Relaxed structures from a DFT study of Ge on Zr's site next to interstitial F in ZrO2 (P21/c)

They can include metastable forms and reference structures, such as a clean host or a free molecule. Learned potentials proposed many of the starting structures, and made any amorphous part.

A periodic cell (FGeO96Zr47, charge -1), relaxed in HSE06:
145
Lattice="-4.2653 -10.3944 -5.2491 4.2653 -10.3944 5.2491 -11.1837 5.1972 5.2491" pbc="T T T"
Zr -3.338 -10.217 -3.693
O -4.919 -9.065 -2.767
O -4.483 -6.534 -2.479
O -4.493 -11.727 -2.413
O -2.601 -4.306 -1.853
O -2.605 -14.7 -1.828
O -2.592 -9.511 -1.815
O -7.731 -9.443 -1.848
Zr -6.061 -10.614 -1.474
Zr -6.022 -5.395 -1.506
Zr -3.797 -13.225 -1.059
Zr -8.942 -7.995 -1.097
Zr -3.79 -8.023 -1.085
O -2.079 -17.362 -0.833
O -7.268 -12.082 -0.755
O -2.093 -12.096 -0.77
O -12.459 -6.866 -0.78
O -7.25 -6.859 -0.76
O -2.084 -6.913 -0.779
O -0.252 -19.735 -0.212
O -5.33 -3.895 -0.167
O -5.366 -14.357 -0.104
O -0.244 -14.385 -0.137
O -0.188 -9.185 -0.126
O -10.523 -9.113 -0.147
O -5.364 -9.114 -0.105
O -10.534 -3.935 -0.127
O -0.252 -3.942 -0.109
O -10.089 -6.454 0.101
O -4.936 -11.669 0.161
O -4.921 -6.447 0.155
O -3.016 -3.481 0.739
O -3.033 -13.908 0.805
O -8.202 -8.667 0.802
O -3.016 -8.704 0.792
O -13.407 -3.509 0.768
O -8.2 -3.477 0.791
Zr -1.366 -17.993 1.112
Zr -6.503 -12.789 1.109
Zr -1.335 -12.757 1.116
Zr -11.645 -7.578 1.072
Zr -1.293 -7.622 1.122
Zr -11.667 -2.388 1.087
Zr -6.48 -2.365 1.091
Zr -6.512 -7.522 1.157
Zr -1.332 -2.377 1.21
Zr -4.25 -15.386 1.528
Zr 0.888 -15.406 1.502
Zr -9.398 -10.196 1.493
Zr -4.263 -10.156 1.541
Zr -9.41 -4.963 1.517
Zr -4.238 -4.951 1.526
Zr 0.904 -4.977 1.522
Zr -4.252 0.203 1.534
O -2.544 -16.533 1.834
O -7.688 -11.309 1.815
O -2.583 -11.294 1.828
O -2.523 -6.118 1.84
O -7.697 -6.023 1.837
O -7.697 -0.873 1.819
O -12.824 -6.11 1.864
O -2.575 -0.931 1.943
O -5.816 -14.269 2.506
O -0.638 -14.257 2.476
O -5.843 -9.052 2.519
O -0.529 -9.078 2.521
O -10.985 -9.048 2.472
O -0.648 -3.879 2.538
O -10.996 -3.844 2.489
O -5.795 -3.835 2.476
O -5.804 1.343 2.487
O -5.366 -16.919 2.729
O -10.518 -11.668 2.749
O -10.494 -6.53 2.724
O -0.189 -6.549 2.747
O -10.532 -1.291 2.749
O -5.366 -1.312 2.738
O -5.376 -11.727 2.769
O -0.315 -11.721 2.755
O -5.387 -6.498 2.804
O 1.92 -9.693 3.296
O -8.631 -14.695 3.398
O -3.476 -14.693 3.404
O -8.703 -9.633 3.371
O -3.482 -9.448 3.39
O -8.706 -4.303 3.441
O -3.437 -4.261 3.373
O -8.66 0.934 3.416
Zr -6.95 -15.818 3.707
Zr -12.091 -10.628 3.716
Zr -6.948 -10.62 3.732
Zr -1.789 -10.599 3.709
Zr -12.051 -5.433 3.739
Zr -1.77 -5.445 3.717
Zr -12.101 -0.217 3.734
Zr -6.956 -0.195 3.698
Zr -7.081 -5.458 3.871
Zr -9.853 -13.229 4.1
Zr 0.545 -13.146 4.09
Zr -9.849 -8.093 4.068
Zr 0.495 -8.078 4.107
Zr -4.7 -2.833 4.122
Zr -4.691 -13.206 4.157
Zr -4.736 -7.994 4.169
O -7.987 -7.257 4.172
Zr -9.863 -2.769 4.151
Zr -9.919 2.424 4.186
O -8.143 -12.134 4.439
O -8.13 -1.7 4.407
O -2.993 -12.08 4.459
O -3 -6.87 4.48
O 2.217 -11.906 4.668
O -6.263 -9.156 5.149
O -1.091 -9.127 5.111
O -6.234 -3.917 5.092
O -10.911 -6.541 5.345
O -0.613 -6.506 5.347
O -5.811 -1.259 5.347
O -10.978 -11.748 5.383
O -5.83 -11.669 5.386
O -0.64 -11.649 5.369
O -10.973 -1.253 5.368
O -5.781 -6.53 5.481
O -10.89 3.818 5.552
O -9.048 -8.857 5.886
O -8.202 -5.607 5.912
O 1.273 -8.79 5.953
O -3.905 -8.719 6.015
O -3.92 -3.547 6.009
O -9.087 1.694 6.016
O -9.198 -3.27 6.098
Zr -2.238 -7.573 6.334
Zr -7.524 -7.544 6.284
Zr -7.381 -2.352 6.334
Zr -10.004 -5.084 6.652
Zr -5.156 -10.136 6.783
Zr -5.196 -4.94 6.774
O -8.597 -11.322 7.096
O -3.487 -6.144 7.121
O -8.552 -0.83 7.058
F -9.205 -7.056 7.547
O -6.595 -3.702 7.678
O -6.691 -8.941 7.756
O -6.678 -6.313 8.195
Ge -7.896 -5.439 9.238

A periodic cell (FGeO96Zr47, charge -3), relaxed in HSE06:
145
Lattice="-4.2653 -10.3944 -5.2491 4.2653 -10.3944 5.2491 -11.1837 5.1972 5.2491" pbc="T T T"
Zr -3.221 -10.229 -3.725
O -4.898 -9.104 -2.766
O -4.52 -11.732 -2.507
O -4.473 -6.549 -2.512
O -2.606 -14.66 -1.854
O -2.54 -9.503 -1.869
O -7.753 -9.48 -1.839
O -2.61 -4.281 -1.826
Zr -6.05 -10.601 -1.545
Zr -6.051 -5.433 -1.535
Zr -3.779 -13.179 -1.099
Zr -8.999 -7.999 -1.075
Zr -3.783 -8.041 -1.134
O -12.317 -7.122 -0.927
O -2.132 -17.278 -0.784
O -7.25 -12.09 -0.801
O -7.26 -6.894 -0.777
O -2.103 -6.909 -0.791
O -2.175 -12.021 -0.595
O -0.323 -19.531 -0.203
O -10.24 -4.078 -0.242
O -5.355 -14.313 -0.147
O -0.249 -14.282 -0.138
O -10.512 -9.181 -0.112
O -5.367 -9.124 -0.141
O -5.351 -3.946 -0.118
O -0.242 -3.947 -0.132
O -0.262 -9.13 -0.035
O -4.923 -11.644 0.104
O -4.91 -6.472 0.114
O -10.059 -6.557 0.175
F -12.324 -5.172 0.465
O -3.038 -13.927 0.789
O -8.172 -8.72 0.784
O -3.045 -8.714 0.77
O -8.131 -3.482 0.806
O -3.034 -3.494 0.802
O -13.747 -3.199 0.886
Ge -12.014 -2.35 1.032
Zr -1.301 -17.999 1.091
Zr -6.477 -12.774 1.087
Zr -1.359 -12.767 1.139
Zr -11.704 -7.555 1.102
Zr -6.491 -7.572 1.092
Zr -1.347 -7.592 1.118
Zr -6.474 -2.381 1.107
Zr -1.324 -2.366 1.1
Zr -4.257 -15.377 1.55
Zr 0.893 -15.349 1.524
Zr -9.4 -10.174 1.521
Zr -4.252 -10.182 1.528
Zr 0.889 -10.163 1.545
Zr -4.238 -4.985 1.522
Zr 0.877 -4.982 1.513
Zr -9.417 -4.939 1.52
Zr -4.256 0.236 1.543
O -2.544 -16.532 1.847
O -7.702 -11.311 1.841
O -7.697 -6.106 1.835
O -2.547 -6.104 1.849
O -7.663 -0.884 1.809
O -2.557 -0.896 1.826
O -2.561 -11.296 1.903
O -13.074 -6.5 2.194
O -0.671 -14.268 2.517
O -5.817 -14.25 2.461
O -10.991 -9.075 2.48
O -5.813 -9.067 2.497
O -0.687 -9.053 2.544
O -5.776 -3.864 2.501
O -0.674 -3.866 2.487
O -5.83 1.348 2.52
O -10.55 -11.715 2.733
O -5.358 -11.736 2.674
O -10.535 -6.578 2.743
O -5.352 -6.539 2.738
O -10.868 -4.046 2.717
O -5.385 -16.911 2.783
O -0.212 -11.728 2.762
O -0.226 -6.531 2.781
O -5.355 -1.327 2.76
O -10.41 -1.228 2.9
O -3.438 -14.68 3.381
O -8.675 -14.639 3.399
O -8.641 -9.482 3.401
O -3.489 -9.486 3.424
O 1.64 -9.497 3.416
O -3.476 -4.302 3.417
O -8.517 -4.215 3.379
O -8.644 0.847 3.386
Zr -12.109 -10.59 3.716
Zr -6.91 -10.641 3.728
Zr -6.934 -5.408 3.706
Zr -1.783 -5.414 3.741
Zr -12.064 -0.242 3.712
Zr -6.951 -0.224 3.722
Zr -6.997 -15.801 3.814
Zr -1.78 -10.61 3.757
Zr -12.037 -5.457 3.773
Zr -9.913 -13.18 4.125
Zr -9.84 -8.025 4.133
Zr -9.871 -2.833 4.13
Zr -9.829 2.329 4.102
Zr -4.678 -13.193 4.153
Zr 0.464 -13.218 4.163
Zr -4.704 -8.025 4.169
Zr 0.449 -8.011 4.18
Zr -4.687 -2.813 4.151
O -8.21 -12.046 4.448
O -2.907 -12.124 4.458
O 2.176 -12.094 4.469
O -8.153 -6.871 4.459
O -2.999 -6.893 4.478
O -8.119 -1.709 4.468
O -6.319 -9.091 5.119
O -6.247 -3.933 5.122
O -5.63 -11.542 5.195
O -1.126 -9.121 5.163
O -11.024 -11.584 5.337
O -0.618 -11.645 5.387
O -10.951 -6.459 5.388
O -5.808 -6.453 5.366
O -0.682 -6.462 5.401
O -10.985 -1.288 5.423
O -5.791 -1.29 5.383
O -10.912 3.921 5.365
O -9.105 -8.66 6.037
O 1.223 -8.693 6.045
O -9.081 -3.519 6.02
O -3.921 -3.498 6.022
O -9.08 1.62 5.976
O -3.969 -8.688 6.054
Zr -7.375 -7.57 6.338
Zr -7.394 -2.375 6.329
Zr -2.272 -7.562 6.389
Zr -5.183 -10.26 6.754
Zr -5.139 -4.96 6.765
O -8.587 -11.193 7.081
O -8.589 -6.091 7.083
O -3.441 -6.057 7.087
O -8.616 -0.923 7.099
O -6.716 -9.046 7.737
O -6.731 -3.861 7.719
O -6.244 -6.525 7.983
Zr -7.817 -5.424 8.964

A periodic cell (FGeO96Zr47, charge -1), relaxed in DD-r2SCAN (20.6% exact exchange):
145
Lattice="-4.2734 -10.3983 -5.2344 4.2734 -10.3983 5.2344 -11.1317 5.1992 5.2344" pbc="T T T"
Zr -3.347 -10.228 -3.683
O -4.925 -9.068 -2.753
O -4.472 -6.538 -2.481
O -4.483 -11.733 -2.414
O -2.621 -14.731 -1.807
O -7.733 -9.469 -1.825
O -2.608 -9.536 -1.795
O -2.609 -4.318 -1.839
Zr -6.05 -10.616 -1.47
Zr -6.009 -5.393 -1.503
Zr -3.793 -13.229 -1.059
Zr -8.924 -7.995 -1.095
Zr -3.788 -8.021 -1.083
O -2.059 -17.39 -0.851
O -7.239 -12.11 -0.768
O -2.077 -12.125 -0.79
O -12.413 -6.894 -0.797
O -7.219 -6.884 -0.777
O -2.069 -6.935 -0.797
O -0.264 -19.751 -0.207
O -5.323 -3.899 -0.16
O -5.361 -14.367 -0.099
O -0.251 -14.39 -0.134
O -0.198 -9.193 -0.12
O -10.502 -9.122 -0.143
O -5.36 -9.12 -0.099
O -10.514 -3.941 -0.123
O -0.261 -3.944 -0.106
O -10.055 -6.458 0.092
O -4.9 -6.45 0.145
O -4.916 -11.675 0.153
O -3.016 -3.469 0.746
O -3.037 -13.897 0.816
O -8.195 -8.651 0.817
O -3.021 -8.69 0.803
O -13.385 -3.49 0.783
O -8.19 -3.461 0.802
Zr -1.353 -18.007 1.105
Zr -6.482 -12.803 1.105
Zr -1.327 -12.769 1.109
Zr -11.609 -7.589 1.068
Zr -1.286 -7.631 1.115
Zr -11.632 -2.397 1.082
Zr -6.456 -2.377 1.085
Zr -6.49 -7.533 1.153
Zr -1.322 -2.382 1.205
Zr -4.233 -15.4 1.521
Zr 0.889 -15.415 1.494
Zr -9.369 -10.208 1.485
Zr -4.248 -10.168 1.535
Zr -9.38 -4.972 1.509
Zr -4.223 -4.961 1.521
Zr 0.904 -4.987 1.516
Zr -4.236 0.195 1.528
O -2.516 -16.525 1.809
O -7.644 -11.292 1.789
O -2.557 -11.283 1.803
O -12.766 -6.092 1.837
O -2.497 -6.104 1.817
O -7.654 -6.008 1.811
O -7.656 -0.861 1.797
O -2.55 -0.919 1.927
O -5.797 -14.277 2.503
O -0.631 -14.258 2.474
O -10.952 -9.054 2.469
O -5.825 -9.057 2.517
O -0.525 -9.085 2.516
O -0.643 -3.881 2.535
O -10.964 -3.847 2.486
O -5.785 -3.846 2.48
O -5.786 1.341 2.483
O -5.336 -16.931 2.713
O -10.472 -11.681 2.731
O -0.296 -11.719 2.736
O -0.173 -6.556 2.732
O -10.449 -6.536 2.707
O -10.487 -1.299 2.734
O -5.336 -1.322 2.723
O -5.346 -11.736 2.754
O -5.353 -6.504 2.787
O 1.922 -9.709 3.293
O -8.615 -14.726 3.408
O -3.466 -14.719 3.408
O -8.681 -9.657 3.374
O -3.474 -9.472 3.394
O -8.684 -4.326 3.44
O -3.428 -4.281 3.375
O -8.639 0.908 3.423
Zr -6.917 -15.822 3.695
Zr -12.04 -10.628 3.702
Zr -6.916 -10.619 3.72
Zr -1.77 -10.6 3.696
Zr -12.004 -5.432 3.725
Zr -1.751 -5.445 3.705
Zr -12.05 -0.213 3.72
Zr -6.924 -0.197 3.687
Zr -7.042 -5.453 3.854
Zr -9.815 -13.232 4.088
Zr -4.664 -13.208 4.142
Zr 0.567 -13.139 4.075
Zr -9.802 -8.09 4.051
Zr 0.512 -8.079 4.091
O -7.935 -7.265 4.141
Zr -9.822 -2.772 4.137
Zr -4.675 -2.833 4.114
Zr -4.709 -7.996 4.156
Zr -9.877 2.426 4.171
O -8.09 -12.161 4.406
O -2.955 -12.105 4.428
O -8.079 -1.728 4.377
O -2.963 -6.894 4.451
O 2.241 -11.909 4.649
O -6.234 -9.162 5.14
O -1.074 -9.134 5.099
O -6.205 -3.922 5.087
O -0.61 -11.654 5.345
O -10.854 -6.546 5.324
O -0.582 -6.511 5.324
O -10.917 -1.253 5.344
O -5.771 -1.263 5.325
O -10.92 -11.749 5.359
O -5.788 -11.674 5.363
O -5.74 -6.534 5.461
O -10.829 3.819 5.529
O -9.006 -8.849 5.871
O 1.282 -8.781 5.947
O -8.159 -5.619 5.897
O -3.883 -8.71 6.012
O -3.904 -3.533 6.013
O -9.052 1.709 6.015
O -9.163 -3.271 6.093
Zr -7.476 -7.553 6.267
Zr -2.205 -7.584 6.314
Zr -7.341 -2.365 6.317
Zr -9.961 -5.096 6.638
Zr -5.117 -10.151 6.761
Zr -5.167 -4.952 6.763
O -8.488 -0.816 7.018
O -8.531 -11.307 7.057
O -3.442 -6.132 7.085
F -9.154 -7.073 7.536
O -6.651 -8.946 7.738
O -6.567 -3.711 7.668
O -6.631 -6.313 8.166
Ge -7.838 -5.436 9.208

A periodic cell (FGeO96Zr47, charge -3), relaxed in DD-r2SCAN (20.6% exact exchange):
145
Lattice="-4.2734 -10.3983 -5.2344 4.2734 -10.3983 5.2344 -11.1317 5.1992 5.2344" pbc="T T T"
Zr -3.218 -10.232 -3.728
O -4.906 -9.101 -2.757
O -4.506 -11.731 -2.512
O -4.463 -6.547 -2.517
O -2.551 -9.521 -1.861
O -2.618 -14.677 -1.84
O -7.754 -9.5 -1.821
O -2.626 -4.305 -1.809
Zr -6.035 -10.597 -1.548
Zr -6.04 -5.428 -1.535
Zr -3.776 -13.177 -1.101
Zr -8.979 -7.995 -1.077
Zr -3.777 -8.038 -1.141
O -12.281 -7.118 -0.928
O -2.115 -17.303 -0.804
O -7.218 -12.11 -0.821
O -7.233 -6.913 -0.794
O -2.085 -6.929 -0.815
O -2.161 -12.041 -0.61
O -0.32 -19.544 -0.201
O -10.217 -4.085 -0.24
O -5.348 -14.319 -0.145
O -0.257 -14.283 -0.135
O -10.49 -9.183 -0.109
O -5.359 -9.127 -0.14
O -5.343 -3.948 -0.117
O -0.249 -3.949 -0.131
O -0.27 -9.136 -0.038
O -4.903 -11.645 0.094
O -4.889 -6.473 0.1
O -10.039 -6.552 0.171
F -12.354 -5.124 0.43
O -3.043 -13.911 0.8
O -8.161 -8.704 0.795
O -3.048 -8.697 0.775
O -8.12 -3.461 0.818
O -3.037 -3.473 0.81
O -13.742 -3.154 0.907
Ge -12.011 -2.344 1.029
Zr -1.287 -18.008 1.084
Zr -6.453 -12.785 1.079
Zr -1.352 -12.774 1.133
Zr -11.656 -7.58 1.1
Zr -6.466 -7.58 1.084
Zr -1.338 -7.599 1.109
Zr -6.45 -2.384 1.099
Zr -1.314 -2.369 1.092
Zr -4.241 -15.386 1.544
Zr 0.891 -15.355 1.513
Zr -9.366 -10.186 1.513
Zr -4.236 -10.189 1.518
Zr 0.89 -10.17 1.535
Zr -4.221 -4.99 1.51
Zr 0.876 -4.989 1.504
Zr -9.385 -4.945 1.512
Zr -4.239 0.235 1.533
O -2.518 -16.52 1.822
O -7.663 -11.304 1.822
O -7.651 -6.09 1.809
O -2.517 -6.084 1.819
O -7.618 -0.86 1.782
O -2.529 -0.876 1.799
O -2.532 -11.277 1.877
O -13.011 -6.494 2.168
O -5.803 -14.253 2.458
O -0.667 -14.269 2.51
O -10.954 -9.082 2.477
O -5.795 -9.07 2.492
O -0.682 -9.052 2.538
O -5.756 -3.862 2.492
O -0.67 -3.862 2.481
O -5.809 1.354 2.515
O -10.503 -11.721 2.715
O -5.327 -11.742 2.66
O -0.195 -11.732 2.746
O -10.483 -6.587 2.729
O -5.317 -6.543 2.718
O -10.83 -4.055 2.704
O -5.324 -1.326 2.74
O -5.357 -16.914 2.77
O -0.209 -6.532 2.764
O -10.361 -1.224 2.883
O -3.429 -14.7 3.384
O -8.647 -14.637 3.375
O -8.617 -9.507 3.407
O -3.48 -9.506 3.425
O 1.634 -9.519 3.419
O -3.467 -4.322 3.415
O -8.49 -4.234 3.384
O -8.613 0.843 3.385
Zr -12.061 -10.587 3.702
Zr -6.875 -10.641 3.718
Zr -1.762 -10.608 3.744
Zr -6.896 -5.405 3.69
Zr -1.762 -5.41 3.726
Zr -12.014 -0.235 3.697
Zr -6.917 -0.216 3.706
Zr -6.971 -15.793 3.797
Zr -11.988 -5.458 3.757
Zr -9.875 -13.176 4.107
Zr -4.655 -13.193 4.142
Zr 0.477 -13.217 4.146
Zr -9.794 -8.022 4.121
Zr -9.83 -2.829 4.108
Zr -4.657 -2.807 4.13
Zr -9.785 2.34 4.088
Zr -4.676 -8.022 4.152
Zr 0.462 -8.008 4.165
O -8.162 -12.065 4.434
O -2.869 -12.148 4.423
O 2.201 -12.119 4.432
O -8.096 -6.893 4.426
O -2.959 -6.913 4.444
O -8.069 -1.724 4.433
O -6.287 -9.096 5.106
O -6.216 -3.933 5.106
O -5.588 -11.541 5.175
O -1.11 -9.124 5.15
O -10.972 -11.576 5.308
O -5.764 -6.452 5.339
O -10.855 3.923 5.34
O -0.59 -11.646 5.361
O -10.892 -6.459 5.365
O -0.653 -6.462 5.378
O -10.928 -1.286 5.397
O -5.749 -1.286 5.356
O -3.948 -8.67 6.047
O 1.232 -8.676 6.039
O -9.072 -8.639 6.037
O -9.05 -3.498 6.013
O -3.897 -3.482 6.005
O -9.04 1.629 5.963
Zr -7.328 -7.575 6.318
Zr -7.351 -2.379 6.304
Zr -2.242 -7.567 6.369
Zr -5.143 -10.264 6.731
Zr -5.102 -4.96 6.736
O -8.516 -11.17 7.031
O -8.523 -6.071 7.041
O -3.395 -6.041 7.049
O -8.553 -0.905 7.06
O -6.673 -9.043 7.719
O -6.695 -3.858 7.696
O -6.188 -6.524 7.95
Zr -7.761 -5.421 8.932

A periodic cell (FGeO96Zr47, charge -1), relaxed in r2SCAN:
145
Lattice="-4.2817 -10.4501 -5.2588 4.2817 -10.4501 5.2588 -11.1779 5.2251 5.2588" pbc="T T T"
Zr -3.355 -10.268 -3.702
O -4.942 -9.112 -2.764
O -4.481 -6.572 -2.491
O -4.49 -11.794 -2.429
O -2.628 -14.808 -1.811
O -2.615 -9.585 -1.797
O -7.759 -9.522 -1.827
O -2.616 -4.342 -1.843
Zr -6.066 -10.674 -1.475
Zr -6.027 -5.426 -1.508
Zr -3.807 -13.299 -1.066
Zr -3.802 -8.065 -1.089
Zr -8.957 -8.04 -1.103
O -2.064 -17.478 -0.859
O -7.261 -12.176 -0.779
O -2.084 -12.188 -0.799
O -2.074 -6.972 -0.804
O -12.457 -6.932 -0.807
O -7.243 -6.922 -0.786
O -0.263 -19.834 -0.203
O -5.345 -3.92 -0.162
O -0.255 -14.462 -0.136
O -5.383 -14.44 -0.101
O -10.545 -9.167 -0.145
O -5.382 -9.166 -0.1
O -0.2 -9.241 -0.12
O -10.554 -3.96 -0.125
O -0.264 -3.962 -0.108
O -10.089 -6.488 0.093
O -4.915 -6.483 0.148
O -4.929 -11.733 0.154
O -3.05 -13.963 0.825
O -8.226 -8.69 0.824
O -3.032 -8.729 0.813
O -13.43 -3.502 0.792
O -8.22 -3.476 0.809
O -3.03 -3.485 0.76
Zr -1.356 -18.091 1.112
Zr -6.505 -12.862 1.112
Zr -1.332 -12.827 1.116
Zr -1.287 -7.667 1.124
Zr -11.65 -7.621 1.075
Zr -11.67 -2.402 1.09
Zr -6.48 -2.385 1.093
Zr -6.513 -7.567 1.159
Zr -1.33 -2.391 1.213
Zr -4.252 -15.473 1.525
Zr 0.888 -15.487 1.498
Zr -9.406 -10.253 1.489
Zr -4.267 -10.214 1.539
Zr -9.419 -4.992 1.514
Zr -4.241 -4.984 1.527
Zr 0.903 -5.006 1.521
Zr -4.256 0.2 1.533
O -2.526 -16.603 1.813
O -7.673 -11.344 1.79
O -2.568 -11.335 1.806
O -12.816 -6.118 1.84
O -2.507 -6.134 1.822
O -7.685 -6.036 1.815
O -7.685 -0.862 1.802
O -2.56 -0.919 1.931
O -5.824 -14.348 2.514
O -0.64 -14.329 2.483
O -10.998 -9.098 2.479
O -5.852 -9.101 2.527
O -0.532 -9.132 2.527
O -11.01 -3.865 2.497
O -5.813 -3.867 2.49
O -0.654 -3.901 2.545
O -5.813 1.348 2.494
O -5.354 -17.016 2.727
O -10.51 -11.739 2.745
O -10.489 -6.569 2.721
O -0.171 -6.591 2.746
O -10.523 -1.307 2.748
O -5.355 -1.33 2.738
O -5.365 -11.795 2.767
O -0.299 -11.779 2.752
O -5.373 -6.537 2.801
O 1.924 -9.763 3.318
O -8.651 -14.802 3.429
O -3.483 -14.795 3.428
O -8.714 -9.705 3.391
O -3.492 -9.524 3.415
O -3.447 -4.31 3.399
O -8.675 0.909 3.446
O -8.717 -4.347 3.458
Zr -6.944 -15.905 3.714
Zr -12.086 -10.685 3.722
Zr -6.943 -10.677 3.738
Zr -1.78 -10.657 3.717
Zr -12.05 -5.464 3.746
Zr -1.759 -5.479 3.725
Zr -12.096 -0.219 3.739
Zr -6.951 -0.203 3.707
Zr -7.069 -5.482 3.87
Zr -9.855 -13.299 4.105
Zr 0.557 -13.212 4.093
Zr -9.846 -8.134 4.069
Zr 0.511 -8.128 4.108
Zr -4.697 -2.852 4.131
Zr -4.688 -13.279 4.159
Zr -4.733 -8.04 4.173
O -7.974 -7.298 4.158
Zr -9.864 -2.791 4.156
Zr -9.918 2.434 4.184
O -8.122 -12.223 4.421
O -2.971 -12.169 4.445
O -8.113 -1.741 4.394
O -2.978 -6.934 4.466
O 2.231 -11.983 4.669
O -1.086 -9.181 5.122
O -6.236 -3.942 5.109
O -6.267 -9.208 5.161
O -5.794 -1.268 5.35
O -10.961 -11.804 5.384
O -5.811 -11.73 5.389
O -0.62 -11.712 5.373
O -10.897 -6.579 5.35
O -0.588 -6.543 5.35
O -10.958 -1.257 5.371
O -5.763 -6.567 5.485
O -10.889 3.858 5.537
O -9.043 -8.896 5.898
O -8.193 -5.642 5.923
O -3.906 -8.751 6.046
O 1.279 -8.821 5.982
O -3.926 -3.546 6.046
O -9.201 -3.285 6.126
O -9.1 1.73 6.051
Zr -7.51 -7.588 6.295
Zr -2.219 -7.617 6.346
Zr -7.373 -2.371 6.348
Zr -9.999 -5.123 6.672
Zr -5.145 -10.197 6.79
Zr -5.196 -4.975 6.792
O -8.526 -0.813 7.044
O -8.57 -11.36 7.086
O -3.461 -6.158 7.112
F -9.194 -7.108 7.565
O -6.603 -3.73 7.703
O -6.686 -8.992 7.771
O -6.657 -6.351 8.196
Ge -7.868 -5.477 9.267

A periodic cell (FGeO96Zr47, charge -3), relaxed in r2SCAN:
145
Lattice="-4.2817 -10.4501 -5.2588 4.2817 -10.4501 5.2588 -11.1779 5.2251 5.2588" pbc="T T T"
Zr -3.233 -10.287 -3.738
O -4.919 -9.149 -2.772
O -4.527 -11.791 -2.519
O -4.473 -6.584 -2.526
O -2.56 -9.568 -1.862
O -2.624 -14.751 -1.845
O -7.781 -9.551 -1.825
O -2.632 -4.33 -1.814
Zr -6.057 -10.654 -1.55
Zr -6.058 -5.459 -1.541
Zr -3.785 -13.243 -1.109
Zr -3.793 -8.081 -1.144
Zr -9.013 -8.039 -1.085
O -12.318 -7.164 -0.956
O -2.118 -17.39 -0.814
O -7.243 -12.176 -0.83
O -7.254 -6.954 -0.806
O -2.092 -6.966 -0.82
O -2.17 -12.094 -0.604
O -0.326 -19.641 -0.198
O -10.265 -4.092 -0.241
O -5.367 -14.388 -0.149
O -0.261 -14.358 -0.138
O -10.533 -9.227 -0.113
O -5.382 -9.172 -0.142
O -5.367 -3.968 -0.118
O -0.254 -3.97 -0.134
O -0.274 -9.18 -0.039
O -4.919 -11.7 0.098
O -4.903 -6.503 0.103
O -10.059 -6.583 0.164
F -12.34 -5.215 0.468
O -3.053 -13.976 0.81
O -8.192 -8.742 0.803
O -3.06 -8.736 0.788
O -8.155 -3.472 0.829
O -3.051 -3.487 0.82
O -13.756 -3.209 0.897
Ge -12.024 -2.358 1.028
Zr -1.294 -18.094 1.091
Zr -6.478 -12.841 1.086
Zr -1.354 -12.831 1.144
Zr -11.711 -7.588 1.098
Zr -6.49 -7.611 1.091
Zr -1.342 -7.63 1.118
Zr -6.475 -2.391 1.106
Zr -1.321 -2.377 1.099
Zr -4.259 -15.457 1.545
Zr 0.894 -15.43 1.519
Zr -9.408 -10.226 1.517
Zr -4.255 -10.234 1.524
Zr 0.89 -10.214 1.541
Zr -9.426 -4.963 1.516
Zr -4.242 -5.01 1.517
Zr 0.877 -5.005 1.506
Zr -4.259 0.241 1.537
O -2.527 -16.596 1.823
O -7.69 -11.348 1.82
O -7.682 -6.113 1.811
O -2.528 -6.109 1.823
O -7.647 -0.857 1.783
O -2.542 -0.875 1.8
O -2.544 -11.33 1.887
O -13.087 -6.546 2.201
O -5.829 -14.323 2.467
O -0.675 -14.341 2.522
O -11.002 -9.113 2.484
O -5.822 -9.112 2.501
O -0.691 -9.096 2.548
O -5.787 -3.88 2.505
O -0.678 -3.88 2.49
O -5.838 1.362 2.524
O -10.54 -11.776 2.729
O -5.347 -11.8 2.674
O -10.527 -6.607 2.738
O -5.338 -6.575 2.733
O -10.886 -4.059 2.707
O -5.373 -16.999 2.778
O -0.195 -11.79 2.76
O -0.208 -6.564 2.776
O -5.343 -1.334 2.754
O -10.402 -1.237 2.889
O -3.448 -14.779 3.406
O -8.685 -14.732 3.413
O -8.656 -9.555 3.427
O 1.635 -9.569 3.441
O -8.535 -4.264 3.407
O -3.486 -4.347 3.44
O -8.655 0.835 3.408
O -3.499 -9.558 3.451
Zr -6.905 -10.695 3.734
Zr -12.104 -10.643 3.719
Zr -6.927 -5.436 3.71
Zr -1.771 -5.439 3.745
Zr -12.061 -0.242 3.714
Zr -6.944 -0.221 3.726
Zr -6.989 -15.88 3.81
Zr -1.77 -10.665 3.764
Zr -12.035 -5.486 3.779
Zr -9.914 -13.251 4.126
Zr -9.841 -8.065 4.134
Zr -9.874 -2.844 4.127
Zr -4.684 -2.825 4.149
Zr -9.829 2.346 4.101
Zr -4.677 -13.26 4.155
Zr 0.471 -13.288 4.163
Zr -4.7 -8.065 4.169
Zr 0.457 -8.05 4.18
O -2.885 -12.212 4.439
O 2.203 -12.183 4.448
O -8.19 -12.132 4.437
O -8.132 -6.931 4.439
O -8.1 -1.74 4.445
O -2.974 -6.951 4.457
O -6.32 -9.142 5.128
O -6.25 -3.953 5.13
O -5.615 -11.602 5.203
O -1.124 -9.168 5.172
O -11.007 -11.643 5.338
O -0.596 -11.702 5.387
O -10.933 -6.489 5.39
O -5.789 -6.483 5.365
O -0.658 -6.491 5.4
O -10.969 -1.291 5.421
O -5.774 -1.289 5.382
O -10.897 3.942 5.367
O -9.091 -3.508 6.05
O -3.925 -3.49 6.047
O -9.081 1.647 5.991
O -9.113 -8.68 6.067
O -3.972 -8.706 6.083
O 1.226 -8.713 6.072
Zr -7.362 -7.609 6.347
Zr -7.382 -2.384 6.337
Zr -2.255 -7.6 6.397
Zr -5.172 -10.31 6.758
Zr -5.131 -4.983 6.768
O -8.558 -11.233 7.062
O -8.561 -6.096 7.068
O -3.411 -6.063 7.07
O -8.59 -0.901 7.084
O -6.728 -3.875 7.734
O -6.712 -9.088 7.752
O -6.218 -6.558 7.987
Zr -7.798 -5.451 8.978
